Relaxed structures: P42/mnm MgF2(100) on C2/m Ga2O3(100)

4 cells of MgF2(100) on 3 of Ga2O3(100), with [001] along [001]; the film is strained by −0.6% and −4.1% in the plane and +2.4% along its normal. The learned potential PET-MAD placed the film on the substrate, for up to three pairs of terminations. DFT then relaxed up to 6 Å on each side of the interface, with the rest of the substrate held and the rest of the film rigid, and the same atoms of each slab alone.

The interface (64 F, 48 Ga, 32 Mg and 72 O atoms), relaxed in r2SCAN+rVV10:
216
Lattice="0 5.807 0 -9.119 0 0 0 0 56" pbc="T T F"
O -7.601 1.219 7.136
O -4.562 1.219 7.136
O -1.522 1.219 7.136
O -7.599 4.522 7.154
O -4.56 4.522 7.154
O -1.52 4.522 7.154
Ga -6.081 5.777 7.413
Ga -3.042 5.777 7.413
Ga -0.002 5.777 7.413
Ga -7.6 2.866 8.013
Ga -4.56 2.866 8.013
Ga -1.52 2.866 8.013
O -6.08 2.854 9.075
O -3.04 2.854 9.075
O -0.001 2.854 9.075
O -6.079 5.8 9.303
O -3.04 5.8 9.303
O 0 5.8 9.303
Ga -7.599 5.769 10.318
Ga -4.559 5.769 10.318
Ga -1.52 5.769 10.318
Ga -6.081 2.958 11.024
Ga -3.042 2.958 11.024
Ga -0.002 2.958 11.024
O -7.6 1.573 11.228
O -4.561 1.573 11.228
O -1.521 1.573 11.228
O -7.601 4.153 11.159
O -4.561 4.153 11.159
O -1.522 4.153 11.159
O -6.079 2.749 13.047
O -3.04 2.749 13.047
O 0 2.749 13.047
O -6.079 0.141 13.136
O -3.04 0.141 13.136
O 0 0.141 13.136
Ga -7.599 1.353 13.216
Ga -4.559 1.353 13.216
Ga -1.52 1.353 13.216
Ga -6.079 4.341 14.023
Ga -3.04 4.341 14.023
Ga 0 4.341 14.023
O -7.599 1.485 15.146
O -4.559 1.485 15.146
O -1.52 1.485 15.146
O -7.599 4.299 15.062
O -4.559 4.299 15.062
O -1.52 4.299 15.062
Ga -6.079 1.442 16.184
Ga -3.04 1.442 16.184
Ga 0 1.442 16.184
Ga -7.599 4.431 16.992
Ga -4.559 4.431 16.992
Ga -1.52 4.431 16.992
O -6.079 5.643 17.072
O -3.04 5.643 17.072
O 0 5.643 17.072
O -6.079 3.035 17.16
O -3.04 3.035 17.16
O 0 3.035 17.16
O -7.599 4.206 18.989
O -4.559 4.206 18.989
O -1.52 4.206 18.989
O -7.599 1.599 19.077
O -4.559 1.599 19.077
O -1.52 1.599 19.077
Ga -6.079 2.811 19.157
Ga -3.04 2.811 19.157
Ga 0 2.811 19.157
Ga -7.599 5.799 19.965
Ga -4.559 5.799 19.965
Ga -1.52 5.799 19.965
O -6.079 5.756 21.003
O -3.04 5.756 21.003
O 0 5.756 21.003
O -6.079 2.943 21.087
O -3.04 2.943 21.087
O 0 2.943 21.087
Ga -7.599 2.9 22.126
Ga -4.559 2.9 22.126
Ga -1.52 2.9 22.126
Ga -6.079 0.081 22.934
Ga -3.04 0.081 22.934
Ga 0 0.081 22.934
O -7.599 1.293 23.014
O -4.559 1.293 23.014
O -1.52 1.293 23.014
O -7.599 4.492 23.102
O -4.559 4.492 23.102
O -1.52 4.492 23.102
O -9.109 5.659 24.917
O -6.056 5.675 24.936
O -3.071 5.665 24.916
O -9.107 3.09 24.99
O -6.056 3.078 25.012
O -3.07 3.087 24.977
Ga -7.582 4.279 25.118
Ga -4.564 4.295 25.128
Ga -1.527 4.27 25.094
Ga -9.108 1.468 25.814
Ga -3.089 1.473 25.811
Ga -6.046 1.471 25.876
O -7.585 1.436 26.838
O -1.552 1.441 26.763
O -4.542 1.439 26.952
O -1.554 4.389 27.005
O -7.55 4.387 27.054
O -4.56 4.384 27.122
Ga -9.117 4.376 28.038
Ga -3.016 4.374 28.121
Ga -6.087 4.373 28.197
Ga -1.484 1.465 28.621
Ga -7.668 1.467 28.722
O -0.064 0.211 28.819
O -0.062 2.721 28.791
Ga -4.601 1.462 28.874
O -6.105 0.2 29.095
O -2.922 0.185 29.087
O -6.102 2.726 29.065
O -2.921 2.749 29.076
F -7.816 4.36 30.425
F -7.974 1.474 30.652
F -4.203 4.37 30.729
F -4.305 1.469 30.823
Mg -3.035 2.944 31.245
Mg -3.035 5.798 31.245
Mg -7.124 5.788 31.436
Mg -7.133 2.952 31.466
F -1.833 1.468 31.841
F -1.82 4.37 31.933
F -6.284 1.463 32.41
F -6.258 4.375 32.418
F -8.634 0 32.761
F -8.637 2.935 32.771
F -3.961 0.022 32.991
F -3.962 2.914 32.991
Mg -0.491 1.466 33.593
Mg -0.518 4.372 33.607
Mg -4.967 1.467 33.826
Mg -4.948 4.372 33.828
F -1.472 0.026 34.508
F -1.472 2.909 34.507
F -5.932 0.012 34.697
F -5.934 2.923 34.694
F -8.267 1.468 35.146
F -8.277 4.372 35.156
F -3.689 1.468 35.269
F -3.677 4.371 35.265
Mg -7.293 0.016 36.095
Mg -2.733 0.016 36.095
Mg -7.293 2.92 36.095
Mg -2.733 2.92 36.095
F -6.355 1.465 37.002
F -1.795 1.465 37.002
F -6.355 4.368 37.002
F -1.795 4.368 37.002
F -8.637 0.017 37.533
F -4.077 0.017 37.533
F -8.637 2.92 37.533
F -4.077 2.92 37.533
Mg -5.013 1.471 38.441
Mg -0.453 1.471 38.441
Mg -5.013 4.374 38.441
Mg -0.453 4.374 38.441
F -5.949 0.02 39.35
F -1.39 0.02 39.35
F -5.949 2.924 39.35
F -1.39 2.924 39.35
F -8.229 1.47 39.881
F -3.669 1.47 39.881
F -8.229 4.373 39.881
F -3.669 4.373 39.881
Mg -7.293 0.016 40.79
Mg -2.733 0.016 40.79
Mg -7.293 2.92 40.79
Mg -2.733 2.92 40.79
F -6.355 1.465 41.697
F -1.795 1.465 41.697
F -6.355 4.368 41.697
F -1.795 4.368 41.697
F -8.637 0.017 42.229
F -4.077 0.017 42.229
F -8.637 2.92 42.229
F -4.077 2.92 42.229
Mg -5.013 1.471 43.137
Mg -0.453 1.471 43.137
Mg -5.013 4.374 43.137
Mg -0.453 4.374 43.137
F -5.969 0.017 44.034
F -1.409 0.017 44.034
F -5.969 2.921 44.034
F -1.409 2.921 44.034
F -8.256 1.469 44.615
F -3.697 1.469 44.615
F -8.256 4.373 44.615
F -3.697 4.373 44.615
Mg -7.288 0.018 45.498
Mg -2.728 0.018 45.498
Mg -7.288 2.921 45.498
Mg -2.728 2.921 45.498
F -6.297 1.469 46.365
F -1.737 1.469 46.365
F -6.297 4.372 46.365
F -1.737 4.372 46.365
F -8.519 0.018 47.042
F -3.959 0.018 47.042
F -8.519 2.921 47.042
F -3.959 2.921 47.042
Mg -5.057 1.469 47.87
Mg -0.497 1.469 47.87
Mg -5.057 4.372 47.87
Mg -0.497 4.372 47.87
F -5.7 0.017 48.871
F -1.14 0.017 48.871
F -5.7 2.92 48.871
F -1.14 2.92 48.871

The strained slab of P42/mnm MgF2(100) alone (64 F and 32 Mg atoms), relaxed in r2SCAN+rVV10:
96
Lattice="0 5.807 0 -9.119 0 0 0 0 32" pbc="T T F"
F -7.992 1.47 6.765
F -3.436 1.471 6.767
F -7.991 4.374 6.765
F -3.434 4.374 6.766
Mg -7.333 0.019 7.745
Mg -2.775 0.019 7.746
Mg -7.333 2.922 7.745
Mg -2.775 2.922 7.746
F -6.235 1.47 8.571
F -1.676 1.471 8.57
F -6.235 4.374 8.571
F -1.676 4.374 8.57
F -8.569 0.019 9.253
F -4.009 0.019 9.254
F -8.569 2.922 9.253
F -4.009 2.922 9.254
Mg -5.004 1.471 10.111
Mg -0.444 1.471 10.11
Mg -5.004 4.374 10.111
Mg -0.444 4.374 10.11
F -5.974 0.019 10.999
F -1.414 0.019 10.999
F -5.974 2.922 10.999
F -1.415 2.922 10.998
F -8.253 1.471 11.59
F -3.694 1.471 11.59
F -8.253 4.375 11.59
F -3.694 4.375 11.591
Mg -7.292 0.02 12.48
Mg -2.732 0.02 12.48
Mg -7.292 2.923 12.48
Mg -2.732 2.923 12.48
F -6.354 1.468 13.387
F -1.794 1.468 13.387
F -6.354 4.372 13.387
F -1.794 4.372 13.387
F -8.636 0.02 13.918
F -4.076 0.02 13.918
F -8.636 2.924 13.918
F -4.076 2.924 13.918
Mg -5.012 1.474 14.827
Mg -0.452 1.474 14.827
Mg -5.012 4.378 14.827
Mg -0.452 4.378 14.827
F -5.948 0.024 15.736
F -1.389 0.024 15.736
F -5.948 2.927 15.736
F -1.389 2.927 15.736
F -8.228 1.473 16.266
F -3.668 1.473 16.266
F -8.228 4.377 16.266
F -3.668 4.377 16.266
Mg -7.292 0.02 17.175
Mg -2.732 0.02 17.175
Mg -7.292 2.923 17.175
Mg -2.732 2.923 17.175
F -6.354 1.468 18.082
F -1.794 1.468 18.082
F -6.354 4.372 18.082
F -1.794 4.372 18.082
F -8.636 0.02 18.614
F -4.076 0.02 18.614
F -8.636 2.924 18.614
F -4.076 2.924 18.614
Mg -5.012 1.474 19.522
Mg -0.452 1.474 19.522
Mg -5.012 4.378 19.522
Mg -0.452 4.378 19.522
F -5.968 0.021 20.419
F -1.408 0.021 20.419
F -5.968 2.924 20.419
F -1.408 2.924 20.419
F -8.255 1.473 21
F -3.696 1.473 21
F -8.255 4.376 21
F -3.696 4.376 21
Mg -7.287 0.021 21.884
Mg -2.727 0.021 21.884
Mg -7.287 2.925 21.884
Mg -2.727 2.925 21.884
F -6.296 1.472 22.75
F -1.736 1.472 22.75
F -6.296 4.376 22.75
F -1.736 4.376 22.75
F -8.518 0.022 23.427
F -3.958 0.022 23.427
F -8.518 2.925 23.427
F -3.958 2.925 23.427
Mg -5.056 1.473 24.255
Mg -0.496 1.473 24.255
Mg -5.056 4.376 24.255
Mg -0.496 4.376 24.255
F -5.699 0.02 25.256
F -1.139 0.02 25.256
F -5.699 2.923 25.256
F -1.139 2.923 25.256
